Relaxed structures from a DFT study of Al at the coincidence interface of Mo(110) with β-Si3N4(0001)

They can include metastable forms and reference structures, such as a clean host or a free molecule. Learned potentials proposed many of the starting structures, and made any amorphous part.

A slab (Mo90N64Si48), relaxed in r2SCAN with the first 43 atoms held:
202
Lattice="0 7.7175 0 -13.6428 0 0 0 0 36.51" pbc="T T F"
N -2.222 1.027 15.489
N -11.529 1.501 15.456
N -6.637 1.457 15.515
Si -1.19 2.458 15.539
N -9.056 4.964 15.523
N -4.761 5.199 15.489
N -13.46 5.405 15.544
Si -8.401 1.647 15.637
Si -4.013 3.615 15.604
N -2.261 3.848 15.639
Si -1.585 5.47 15.646
Si -10.847 7.625 15.612
Si -7.99 6.338 15.655
N -9.079 0.025 15.752
Si -12.051 2.37 16.849
Si -2.784 0.249 16.934
Si -5.623 1.343 16.92
N -0.108 2.52 16.851
Si -5.175 6.053 16.932
N -4.514 7.683 16.855
N -8.998 2.539 17.006
N -4.45 2.666 16.996
N -11.335 4.028 17.02
Si -9.538 4.213 17.011
Si -12.49 5.49 16.966
N -6.905 6.34 17.044
N -11.491 6.929 17.059
N -2.109 6.243 17.164
Mo -10.009 7.399 18.808
Mo -0.08 2.378 18.908
Mo -10.734 2.497 18.911
Mo -8.019 2.453 18.875
Mo -2.741 2.454 18.899
Mo -0.84 5.131 18.929
Mo -3.559 5.166 18.913
Mo -12.633 7.645 18.93
Mo -7.267 7.608 18.887
Mo -5.392 2.705 18.978
Mo -6.336 5.132 18.998
Mo -1.683 7.586 19.049
Mo -4.545 7.692 19.109
Mo -11.814 4.852 19.18
Mo -9.017 5.067 19.243
N -2.413 3.792 6.496
N -9.099 0.029 6.713
N -1.874 0.231 6.809
N -11.559 1.438 6.895
N -6.642 1.446 6.903
N -9.152 4.947 6.907
N -4.889 5.223 6.892
Si -10.788 0.059 7.145
Si -8.219 1.483 7.145
Si -3.955 3.921 7.078
N -0.088 5.214 7.13
Si -8.271 6.264 7.15
Si -1.349 6.434 7.175
Si -0.995 3.718 7.253
N -4.594 0.026 8.236
Si -5.611 1.453 8.236
Si -12.101 2.283 8.239
Si -5.301 6.111 8.23
Si -2.849 0.131 8.269
N -0.219 2.625 8.312
N -4.472 2.808 8.323
N -11.402 3.899 8.256
Si -9.633 4.082 8.263
N -11.388 6.699 8.35
N -8.934 2.447 8.364
Si -12.442 5.278 8.379
N -7.089 6.367 8.372
N -2.234 6.224 8.601
N -2.278 1.005 9.723
Si -1.248 2.401 9.744
N -2.272 3.825 9.748
N -9.126 0.025 9.761
N -11.677 1.431 9.753
N -6.598 1.494 9.769
Si -8.354 1.641 9.827
Si -4.069 3.679 9.781
N -9.122 4.884 9.785
N -4.857 5.259 9.765
N -13.42 5.354 9.848
Si -8.072 6.301 9.833
Si -10.897 7.575 9.832
Si -1.566 5.427 9.913
N -4.568 0.005 11.195
Si -2.808 0.185 11.187
Si -5.608 1.429 11.198
Si -12.132 2.286 11.191
N -0.252 2.418 11.191
N -4.538 2.831 11.228
N -11.397 3.889 11.229
Si -9.634 4.071 11.231
Si -5.299 6.115 11.199
N -8.874 2.477 11.257
Si -12.432 5.311 11.273
N -7.072 6.307 11.255
N -2.06 6.304 11.318
N -11.372 6.725 11.268
N -2.284 1.023 12.635
N -11.61 1.449 12.632
Si -1.236 2.44 12.641
N -4.817 5.254 12.648
N -9.09 0.032 12.725
N -6.601 1.466 12.653
Si -8.361 1.639 12.706
Si -4.038 3.67 12.676
N -2.274 3.861 12.685
N -9.107 4.912 12.673
N -13.427 5.346 12.71
Si -1.56 5.468 12.746
Si -8.047 6.323 12.715
Si -10.847 7.578 12.706
Si -12.103 2.324 14.05
N -4.565 0 14.109
Si -2.805 0.191 14.078
Si -5.609 1.426 14.087
N -8.863 2.483 14.148
N -0.224 2.45 14.063
N -4.524 2.81 14.117
N -11.38 3.932 14.144
Si -9.605 4.088 14.126
Si -12.423 5.352 14.132
Si -5.284 6.102 14.091
N -7.044 6.315 14.151
N -2.078 6.305 14.178
N -11.358 6.758 14.162
Mo -11.74 1.158 21.086
Mo -9.003 1.203 21.11
Mo -1.757 3.777 21.105
Mo -13.567 6.319 21.148
Mo -6.293 1.242 21.184
Mo -3.561 1.246 21.162
Mo -0.846 1.194 21.208
Mo -12.667 3.711 21.194
Mo -7.188 3.771 21.232
Mo -4.473 3.814 21.184
Mo -10.839 6.348 21.19
Mo -2.66 6.34 21.179
Mo -8.092 6.415 21.231
Mo -5.403 6.362 21.187
Mo -9.901 3.726 21.253
Mo -13.571 2.467 23.394
Mo -10.837 2.47 23.404
Mo -8.104 2.482 23.422
Mo -5.37 2.495 23.408
Mo -2.654 2.5 23.402
Mo -11.756 5.057 23.41
Mo -9.027 5.066 23.431
Mo -6.297 5.061 23.419
Mo -3.562 5.069 23.401
Mo -0.833 5.053 23.394
Mo -12.652 7.62 23.407
Mo -9.941 7.638 23.399
Mo -7.203 7.645 23.4
Mo -4.47 7.642 23.413
Mo -1.745 7.634 23.392
Mo -11.751 1.199 25.629
Mo -9.02 1.203 25.642
Mo -6.29 1.209 25.641
Mo -3.558 1.206 25.63
Mo -0.833 1.204 25.624
Mo -12.657 3.772 25.632
Mo -9.931 3.773 25.634
Mo -7.198 3.778 25.643
Mo -4.469 3.78 25.641
Mo -1.741 3.775 25.627
Mo -13.57 6.347 25.63
Mo -10.84 6.349 25.643
Mo -2.65 6.349 25.633
Mo -8.112 6.353 25.645
Mo -5.379 6.357 25.639
Mo -13.567 2.489 27.871
Mo -10.84 2.492 27.879
Mo -8.112 2.491 27.88
Mo -5.377 2.49 27.879
Mo -2.649 2.489 27.873
Mo -11.75 5.062 27.874
Mo -9.019 5.066 27.883
Mo -6.29 5.063 27.88
Mo -3.56 5.062 27.875
Mo -0.833 5.062 27.875
Mo -12.659 7.636 27.875
Mo -9.933 7.636 27.878
Mo -7.2 7.638 27.881
Mo -4.471 7.634 27.877
Mo -1.744 7.635 27.874
Mo -11.752 1.206 30.004
Mo -9.021 1.207 30.006
Mo -6.289 1.204 30.003
Mo -3.557 1.206 30.005
Mo -0.833 1.207 30.004
Mo -12.656 3.778 30.005
Mo -9.932 3.777 30.005
Mo -7.198 3.779 30.004
Mo -4.466 3.778 30.003
Mo -1.738 3.779 30
Mo -13.568 6.349 30.002
Mo -8.112 6.349 30.005
Mo -10.839 6.353 30.007
Mo -5.379 6.351 30.004
Mo -2.65 6.352 30.002

A slab (AlMo90N64Si48), relaxed in r2SCAN with the first 43 atoms held:
203
Lattice="0 7.7175 0 -13.6428 0 0 0 0 36.51" pbc="T T F"
N -2.222 1.028 15.489
N -11.529 1.501 15.456
N -6.637 1.457 15.515
Si -1.19 2.458 15.539
N -9.056 4.964 15.523
N -4.761 5.199 15.489
N -13.46 5.405 15.544
Si -8.401 1.648 15.637
Si -4.013 3.615 15.604
N -2.261 3.849 15.639
Si -1.586 5.47 15.646
Si -10.848 7.625 15.613
Si -7.99 6.339 15.655
N -9.079 0.025 15.752
Si -12.052 2.371 16.849
Si -2.784 0.249 16.934
Si -5.623 1.343 16.92
N -0.108 2.521 16.851
Si -5.175 6.053 16.932
N -4.514 7.683 16.855
N -8.998 2.539 17.006
N -4.45 2.666 16.996
N -11.335 4.028 17.02
Si -9.538 4.213 17.011
Si -12.49 5.491 16.966
N -6.906 6.341 17.044
N -11.491 6.929 17.059
N -2.11 6.243 17.164
Mo -10.009 7.399 18.808
Mo -0.08 2.378 18.908
Mo -10.734 2.497 18.911
Mo -8.019 2.453 18.875
Mo -2.741 2.455 18.899
Mo -0.84 5.131 18.929
Mo -3.559 5.167 18.913
Mo -12.633 7.645 18.93
Mo -7.268 7.608 18.887
Mo -5.392 2.706 18.978
Mo -6.336 5.132 18.998
Mo -1.684 7.586 19.049
Mo -4.545 7.692 19.109
Mo -11.815 4.852 19.179
Mo -9.018 5.067 19.243
N -2.332 4.395 6.598
Al -0.297 1.234 6.731
Si -0.763 3.591 6.707
N -9.214 0.087 6.756
N -4.955 5.36 6.846
Si -11.055 7.491 6.847
N -1.684 0.018 6.873
N -6.687 1.489 6.904
N -9.169 4.975 6.935
N -12.058 1.187 6.953
Si -3.949 4.135 7.091
N -0.024 5.177 7.088
Si -1.57 5.984 7.13
Si -8.271 1.474 7.164
Si -8.363 6.345 7.172
N -4.562 0.093 8.206
Si -5.604 1.52 8.191
N -4.411 2.892 8.233
N -11.421 3.846 8.244
Si -5.358 6.191 8.226
Si -2.807 0.094 8.331
Si -12.116 2.255 8.321
N -0.282 2.512 8.297
Si -9.651 4.095 8.275
N -8.986 2.45 8.37
Si -12.47 5.252 8.36
N -7.127 6.423 8.369
N -11.412 6.647 8.386
N -2.311 6.2 8.65
N -2.269 1.01 9.733
N -6.587 1.543 9.74
N -4.896 5.282 9.741
N -9.122 0.026 9.782
N -11.645 1.413 9.773
Si -8.366 1.645 9.822
Si -1.265 2.436 9.759
Si -4.066 3.714 9.77
N -2.299 3.83 9.812
N -9.127 4.888 9.795
N -13.445 5.306 9.847
Si -8.084 6.313 9.842
Si -10.89 7.536 9.797
Si -1.578 5.41 9.932
N -4.573 0.014 11.185
Si -2.811 0.186 11.201
Si -5.613 1.446 11.182
Si -12.126 2.279 11.202
N -0.249 2.421 11.198
N -4.548 2.848 11.207
N -11.399 3.884 11.227
Si -9.636 4.072 11.236
Si -5.31 6.125 11.196
N -8.873 2.479 11.259
Si -12.439 5.307 11.264
N -7.076 6.315 11.26
N -2.057 6.313 11.331
N -11.376 6.717 11.266
N -2.29 1.033 12.639
N -11.61 1.444 12.639
N -6.602 1.468 12.643
Si -1.234 2.447 12.646
N -4.817 5.259 12.64
N -9.093 0.031 12.732
Si -8.365 1.637 12.704
Si -4.037 3.674 12.668
N -2.275 3.864 12.701
N -9.107 4.912 12.677
N -13.427 5.343 12.711
Si -8.051 6.326 12.718
Si -10.851 7.57 12.699
Si -1.558 5.471 12.754
N -4.566 0.001 14.107
Si -2.807 0.193 14.079
Si -5.611 1.428 14.08
Si -12.103 2.323 14.051
N -0.223 2.449 14.067
N -8.862 2.483 14.149
N -4.527 2.814 14.111
N -11.38 3.931 14.146
Si -9.604 4.087 14.127
Si -12.422 5.352 14.13
Si -5.285 6.103 14.088
N -7.044 6.315 14.152
N -2.078 6.31 14.184
N -11.358 6.757 14.164
Mo -11.742 1.157 21.086
Mo -9.005 1.201 21.11
Mo -1.759 3.775 21.105
Mo -13.569 6.317 21.148
Mo -6.295 1.24 21.184
Mo -3.563 1.244 21.162
Mo -0.848 1.193 21.208
Mo -12.669 3.709 21.194
Mo -7.19 3.769 21.232
Mo -4.475 3.813 21.184
Mo -10.841 6.346 21.191
Mo -2.662 6.338 21.179
Mo -8.094 6.413 21.231
Mo -5.404 6.36 21.187
Mo -9.903 3.725 21.252
Mo -13.574 2.464 23.394
Mo -10.84 2.467 23.404
Mo -8.107 2.478 23.422
Mo -5.373 2.492 23.408
Mo -2.657 2.497 23.402
Mo -0.836 5.05 23.394
Mo -11.759 5.053 23.41
Mo -9.03 5.062 23.431
Mo -6.3 5.058 23.419
Mo -3.565 5.066 23.401
Mo -12.655 7.617 23.407
Mo -9.944 7.635 23.399
Mo -7.206 7.641 23.4
Mo -4.473 7.639 23.413
Mo -1.748 7.631 23.392
Mo -11.755 1.194 25.629
Mo -9.024 1.198 25.642
Mo -6.295 1.204 25.641
Mo -3.563 1.202 25.63
Mo -0.837 1.199 25.624
Mo -12.662 3.768 25.632
Mo -9.935 3.768 25.634
Mo -7.203 3.773 25.643
Mo -4.474 3.776 25.641
Mo -1.746 3.77 25.627
Mo -13.574 6.342 25.63
Mo -10.844 6.344 25.643
Mo -8.116 6.348 25.645
Mo -2.654 6.344 25.633
Mo -5.384 6.352 25.639
Mo -13.573 2.483 27.871
Mo -10.845 2.487 27.879
Mo -8.118 2.486 27.88
Mo -5.383 2.484 27.879
Mo -2.655 2.483 27.873
Mo -11.755 5.056 27.874
Mo -9.024 5.061 27.883
Mo -6.295 5.057 27.88
Mo -3.566 5.057 27.875
Mo -0.838 5.057 27.875
Mo -12.665 7.631 27.875
Mo -9.938 7.63 27.878
Mo -7.205 7.632 27.881
Mo -4.477 7.628 27.877
Mo -1.749 7.629 27.874
Mo -11.758 1.199 30.004
Mo -9.027 1.201 30.006
Mo -6.295 1.197 30.003
Mo -3.563 1.2 30.005
Mo -0.839 1.2 30.004
Mo -12.662 3.772 30.005
Mo -9.939 3.77 30.005
Mo -7.204 3.772 30.004
Mo -4.472 3.772 30.003
Mo -1.744 3.772 29.999
Mo -13.574 6.343 30.002
Mo -10.846 6.346 30.007
Mo -8.119 6.342 30.005
Mo -5.385 6.344 30.004
Mo -2.657 6.345 30.001

A slab (Mo90N64Si48), relaxed in r2SCAN with the first 43 atoms held:
202
Lattice="0 7.7175 0 -13.6428 0 0 0 0 36.51" pbc="T T F"
N -2.222 1.028 15.489
N -11.529 1.501 15.456
N -6.637 1.457 15.515
Si -1.19 2.458 15.539
N -9.056 4.964 15.523
N -4.761 5.199 15.489
N -13.46 5.405 15.544
Si -8.401 1.648 15.637
Si -4.013 3.615 15.604
N -2.261 3.849 15.639
Si -1.586 5.47 15.646
Si -10.848 7.625 15.613
Si -7.99 6.339 15.655
N -9.079 0.025 15.752
Si -12.052 2.371 16.849
Si -2.784 0.249 16.934
Si -5.623 1.343 16.92
N -0.108 2.521 16.851
Si -5.175 6.053 16.932
N -4.514 7.683 16.855
N -8.998 2.539 17.006
N -4.45 2.666 16.996
N -11.335 4.028 17.02
Si -9.538 4.213 17.011
Si -12.49 5.491 16.966
N -6.906 6.341 17.044
N -11.491 6.929 17.059
N -2.11 6.243 17.164
Mo -10.009 7.399 18.808
Mo -0.08 2.378 18.908
Mo -10.734 2.497 18.911
Mo -8.019 2.453 18.875
Mo -2.741 2.455 18.899
Mo -0.84 5.131 18.929
Mo -3.559 5.167 18.913
Mo -12.633 7.645 18.93
Mo -7.268 7.608 18.887
Mo -5.392 2.706 18.978
Mo -6.336 5.132 18.998
Mo -1.684 7.586 19.049
Mo -4.545 7.692 19.109
Mo -11.815 4.852 19.179
Mo -9.018 5.067 19.243
N -2.362 4.244 6.619
N -9.1 0.046 6.715
N -2.053 7.691 6.693
N -11.546 1.46 6.888
N -6.644 1.483 6.898
N -9.165 4.961 6.914
N -4.967 5.294 6.873
Si -10.79 0.073 7.144
Si -8.222 1.503 7.147
Si -3.991 4.044 7.107
N -0.078 5.206 7.149
Si -1.655 6.111 7.053
Si -8.285 6.278 7.158
Si -0.917 3.73 7.287
Si -2.848 0.058 8.229
Si -5.604 1.477 8.223
Si -12.089 2.287 8.241
N -4.615 0.046 8.262
N -0.238 2.561 8.294
N -4.425 2.841 8.275
N -11.419 3.914 8.267
Si -9.65 4.096 8.27
Si -5.342 6.153 8.251
N -8.94 2.464 8.367
Si -12.457 5.312 8.376
N -7.115 6.391 8.387
N -11.382 6.716 8.352
N -2.302 6.177 8.647
N -2.278 0.975 9.692
Si -1.26 2.368 9.748
N -9.128 0.044 9.771
N -11.673 1.442 9.754
N -6.591 1.53 9.759
Si -8.352 1.66 9.827
Si -4.051 3.688 9.781
N -2.256 3.807 9.758
N -9.134 4.897 9.793
N -4.886 5.248 9.762
Si -8.088 6.315 9.846
Si -10.896 7.585 9.835
N -13.421 5.364 9.855
Si -1.564 5.425 9.925
N -4.573 0 11.194
Si -2.81 0.173 11.172
Si -5.605 1.431 11.192
Si -12.133 2.291 11.194
N -0.253 2.405 11.186
N -4.527 2.828 11.218
N -11.401 3.894 11.236
Si -9.639 4.079 11.238
Si -5.307 6.112 11.201
N -8.873 2.488 11.26
Si -12.433 5.318 11.274
N -7.078 6.315 11.261
N -2.062 6.298 11.331
N -11.371 6.732 11.269
N -2.287 1.02 12.624
N -11.608 1.452 12.633
N -6.599 1.47 12.648
Si -1.238 2.435 12.639
N -4.822 5.249 12.647
N -9.09 0.037 12.729
Si -8.36 1.644 12.706
Si -4.035 3.667 12.674
N -2.272 3.858 12.689
N -9.11 4.918 12.678
N -13.426 5.346 12.714
Si -8.049 6.328 12.721
Si -10.847 7.582 12.708
Si -1.558 5.467 12.753
N -4.565 -0.001 14.107
Si -2.805 0.192 14.073
Si -5.609 1.425 14.085
Si -12.104 2.325 14.05
N -0.225 2.447 14.06
N -8.861 2.486 14.148
N -4.523 2.809 14.115
N -11.38 3.932 14.148
Si -9.605 4.089 14.128
Si -12.422 5.353 14.134
Si -5.284 6.101 14.091
N -7.044 6.316 14.152
N -2.079 6.306 14.182
N -11.358 6.759 14.162
Mo -11.741 1.158 21.086
Mo -9.004 1.203 21.11
Mo -1.758 3.777 21.105
Mo -13.568 6.319 21.148
Mo -6.293 1.242 21.184
Mo -3.562 1.246 21.162
Mo -0.847 1.194 21.208
Mo -12.668 3.711 21.194
Mo -7.189 3.771 21.232
Mo -4.474 3.814 21.184
Mo -10.84 6.348 21.19
Mo -2.661 6.339 21.179
Mo -8.093 6.414 21.231
Mo -5.403 6.362 21.187
Mo -9.902 3.726 21.253
Mo -13.572 2.466 23.394
Mo -10.838 2.47 23.404
Mo -8.105 2.481 23.422
Mo -5.371 2.495 23.407
Mo -2.655 2.5 23.402
Mo -11.757 5.056 23.41
Mo -9.028 5.065 23.431
Mo -6.298 5.061 23.419
Mo -3.563 5.069 23.401
Mo -0.834 5.052 23.394
Mo -12.653 7.62 23.406
Mo -9.942 7.638 23.399
Mo -7.204 7.644 23.4
Mo -4.471 7.641 23.413
Mo -1.746 7.634 23.392
Mo -11.752 1.198 25.629
Mo -9.021 1.203 25.642
Mo -6.291 1.208 25.641
Mo -3.56 1.206 25.629
Mo -0.834 1.203 25.624
Mo -12.659 3.772 25.632
Mo -9.932 3.773 25.634
Mo -7.2 3.777 25.643
Mo -4.471 3.78 25.641
Mo -1.742 3.775 25.627
Mo -13.571 6.346 25.63
Mo -10.841 6.349 25.643
Mo -2.651 6.348 25.633
Mo -8.113 6.353 25.645
Mo -5.381 6.357 25.639
Mo -13.569 2.488 27.871
Mo -10.842 2.492 27.879
Mo -8.114 2.491 27.879
Mo -5.379 2.489 27.878
Mo -2.651 2.488 27.873
Mo -11.752 5.061 27.874
Mo -9.021 5.066 27.883
Mo -6.291 5.062 27.88
Mo -3.562 5.062 27.875
Mo -0.834 5.062 27.875
Mo -12.661 7.636 27.875
Mo -9.935 7.635 27.878
Mo -7.202 7.637 27.881
Mo -4.473 7.633 27.877
Mo -1.746 7.634 27.874
Mo -11.754 1.205 30.003
Mo -9.023 1.207 30.006
Mo -6.291 1.203 30.003
Mo -3.559 1.206 30.005
Mo -0.835 1.206 30.003
Mo -12.658 3.778 30.005
Mo -9.934 3.776 30.005
Mo -7.2 3.778 30.004
Mo -4.467 3.778 30.003
Mo -1.74 3.778 29.999
Mo -13.57 6.349 30.002
Mo -8.114 6.348 30.005
Mo -10.841 6.352 30.007
Mo -5.381 6.35 30.004
Mo -2.652 6.351 30.001

A slab (AlMo89N64Si48), relaxed in r2SCAN with the first 43 atoms held:
202
Lattice="0 7.7175 0 -13.6428 0 0 0 0 36.51" pbc="T T F"
N -2.222 1.028 15.489
N -11.529 1.501 15.456
N -6.637 1.457 15.515
Si -1.19 2.458 15.539
N -9.056 4.964 15.523
N -4.761 5.199 15.489
N -13.46 5.405 15.544
Si -8.401 1.648 15.637
Si -4.013 3.615 15.604
N -2.261 3.849 15.639
Si -1.586 5.47 15.646
Si -10.848 7.625 15.613
Si -7.99 6.339 15.655
N -9.079 0.025 15.752
Si -12.052 2.371 16.849
Si -2.784 0.249 16.934
Si -5.623 1.343 16.92
N -0.108 2.521 16.851
Si -5.175 6.053 16.932
N -4.514 7.683 16.855
N -8.998 2.539 17.006
N -4.45 2.666 16.996
N -11.335 4.028 17.02
Si -9.538 4.213 17.011
Si -12.49 5.491 16.966
N -6.906 6.341 17.044
N -11.491 6.929 17.059
N -2.11 6.243 17.164
Mo -10.009 7.399 18.808
Mo -0.08 2.378 18.908
Mo -10.734 2.497 18.911
Mo -8.019 2.453 18.875
Mo -2.741 2.455 18.899
Mo -0.84 5.131 18.929
Mo -3.559 5.167 18.913
Mo -12.633 7.645 18.93
Mo -7.268 7.608 18.887
Mo -5.392 2.706 18.978
Mo -6.336 5.132 18.998
Mo -1.684 7.586 19.049
Mo -4.545 7.692 19.109
Mo -11.815 4.852 19.179
Mo -9.018 5.067 19.243
N -2.411 3.796 6.497
N -9.098 0.029 6.713
N -1.874 0.23 6.808
N -11.558 1.438 6.895
N -6.64 1.445 6.903
N -9.151 4.947 6.907
N -4.887 5.223 6.893
Si -10.787 0.059 7.145
Si -8.218 1.483 7.145
Si -3.953 3.922 7.079
N -0.086 5.214 7.13
Si -8.27 6.264 7.15
Si -1.349 6.432 7.174
Si -0.992 3.718 7.252
N -4.593 0.026 8.236
Si -5.61 1.453 8.237
Si -12.1 2.283 8.24
Si -5.301 6.112 8.23
Si -2.848 0.13 8.269
N -0.218 2.625 8.312
N -4.47 2.808 8.323
N -11.401 3.899 8.256
Si -9.632 4.082 8.263
N -11.387 6.699 8.35
N -8.932 2.447 8.364
Si -12.441 5.278 8.379
N -7.088 6.367 8.372
N -2.233 6.223 8.601
N -2.277 1.004 9.722
Si -1.247 2.401 9.744
N -2.271 3.824 9.748
N -9.125 0.025 9.761
N -11.676 1.431 9.753
N -6.596 1.494 9.769
Si -8.353 1.641 9.827
Si -4.068 3.679 9.782
N -9.121 4.884 9.785
N -4.857 5.258 9.766
N -13.419 5.354 9.848
Si -8.071 6.301 9.833
Si -10.896 7.575 9.832
Si -1.565 5.426 9.913
N -4.567 0.004 11.195
Si -2.807 0.184 11.187
Si -5.607 1.429 11.199
Si -12.132 2.286 11.191
N -0.251 2.418 11.191
N -4.537 2.831 11.228
N -11.397 3.889 11.229
Si -9.633 4.071 11.231
Si -5.298 6.115 11.199
N -8.873 2.477 11.257
Si -12.431 5.311 11.273
N -7.071 6.308 11.256
N -2.06 6.304 11.318
N -11.371 6.725 11.268
N -2.283 1.023 12.634
N -11.609 1.449 12.632
Si -1.236 2.44 12.641
N -4.817 5.254 12.648
N -9.089 0.032 12.725
N -6.601 1.466 12.653
Si -8.361 1.639 12.706
Si -4.037 3.67 12.676
N -2.274 3.861 12.685
N -9.107 4.912 12.673
N -13.426 5.346 12.71
Si -1.56 5.468 12.746
Si -8.046 6.324 12.715
Si -10.847 7.578 12.707
Si -12.103 2.324 14.05
N -4.565 0 14.109
Si -2.805 0.191 14.077
Si -5.608 1.426 14.087
N -0.224 2.45 14.062
N -8.862 2.483 14.148
N -4.523 2.81 14.117
N -11.38 3.932 14.144
Si -9.604 4.088 14.126
Si -12.423 5.352 14.132
Si -5.284 6.102 14.091
N -7.044 6.315 14.151
N -2.078 6.306 14.178
N -11.358 6.758 14.162
Mo -11.742 1.159 21.084
Mo -9.005 1.202 21.113
Mo -1.757 3.777 21.106
Mo -13.567 6.318 21.146
Mo -6.293 1.242 21.184
Mo -3.562 1.249 21.158
Mo -0.846 1.194 21.209
Mo -12.667 3.711 21.194
Mo -7.188 3.771 21.234
Mo -4.471 3.815 21.186
Mo -10.84 6.348 21.192
Mo -2.659 6.341 21.181
Mo -8.09 6.415 21.228
Mo -5.401 6.362 21.186
Mo -9.9 3.727 21.253
Mo -13.569 2.468 23.398
Mo -10.836 2.471 23.404
Mo -8.101 2.483 23.421
Mo -5.369 2.495 23.407
Mo -2.65 2.499 23.405
Mo -11.757 5.057 23.413
Mo -9.027 5.067 23.433
Mo -6.295 5.062 23.419
Mo -3.563 5.068 23.399
Mo -0.833 5.054 23.394
Mo -12.652 7.622 23.411
Mo -9.935 7.643 23.392
Mo -7.202 7.646 23.398
Mo -4.47 7.643 23.412
Mo -1.748 7.633 23.385
Mo -11.746 1.192 25.626
Mo -9.029 1.2 25.649
Mo -6.289 1.208 25.638
Mo -3.557 1.21 25.629
Mo -0.831 1.208 25.626
Mo -12.657 3.772 25.618
Mo -9.93 3.768 25.631
Mo -7.199 3.776 25.641
Mo -4.468 3.782 25.64
Mo -1.742 3.78 25.624
Mo -10.841 6.344 25.643
Mo -8.114 6.349 25.644
Mo -13.573 6.353 25.628
Mo -5.381 6.358 25.635
Mo -2.641 6.353 25.64
Mo -13.574 2.477 27.838
Mo -11.741 5.076 27.843
Mo -10.867 2.505 27.9
Mo -8.111 2.483 27.869
Mo -5.378 2.492 27.878
Mo -2.651 2.494 27.871
Mo -0.805 5.05 27.895
Mo -9.017 5.061 27.88
Mo -6.289 5.06 27.879
Mo -3.562 5.069 27.863
Mo -12.659 7.636 27.871
Mo -9.933 7.627 27.876
Mo -7.203 7.637 27.875
Mo -4.468 7.635 27.873
Mo -1.742 7.644 27.87
Mo -11.7 1.165 29.994
Mo -9.031 1.172 30.005
Mo -6.294 1.214 29.993
Mo -3.546 1.206 29.998
Mo -0.785 1.258 30.003
Mo -9.879 3.736 29.991
Mo -7.199 3.776 30.006
Mo -4.465 3.781 30.006
Mo -1.789 3.815 29.983
Mo -10.887 6.297 30.006
Mo -8.124 6.349 29.998
Mo -5.373 6.338 29.991
Mo -13.619 6.386 29.992
Mo -2.641 6.388 30.001
Al -12.657 3.776 30.146
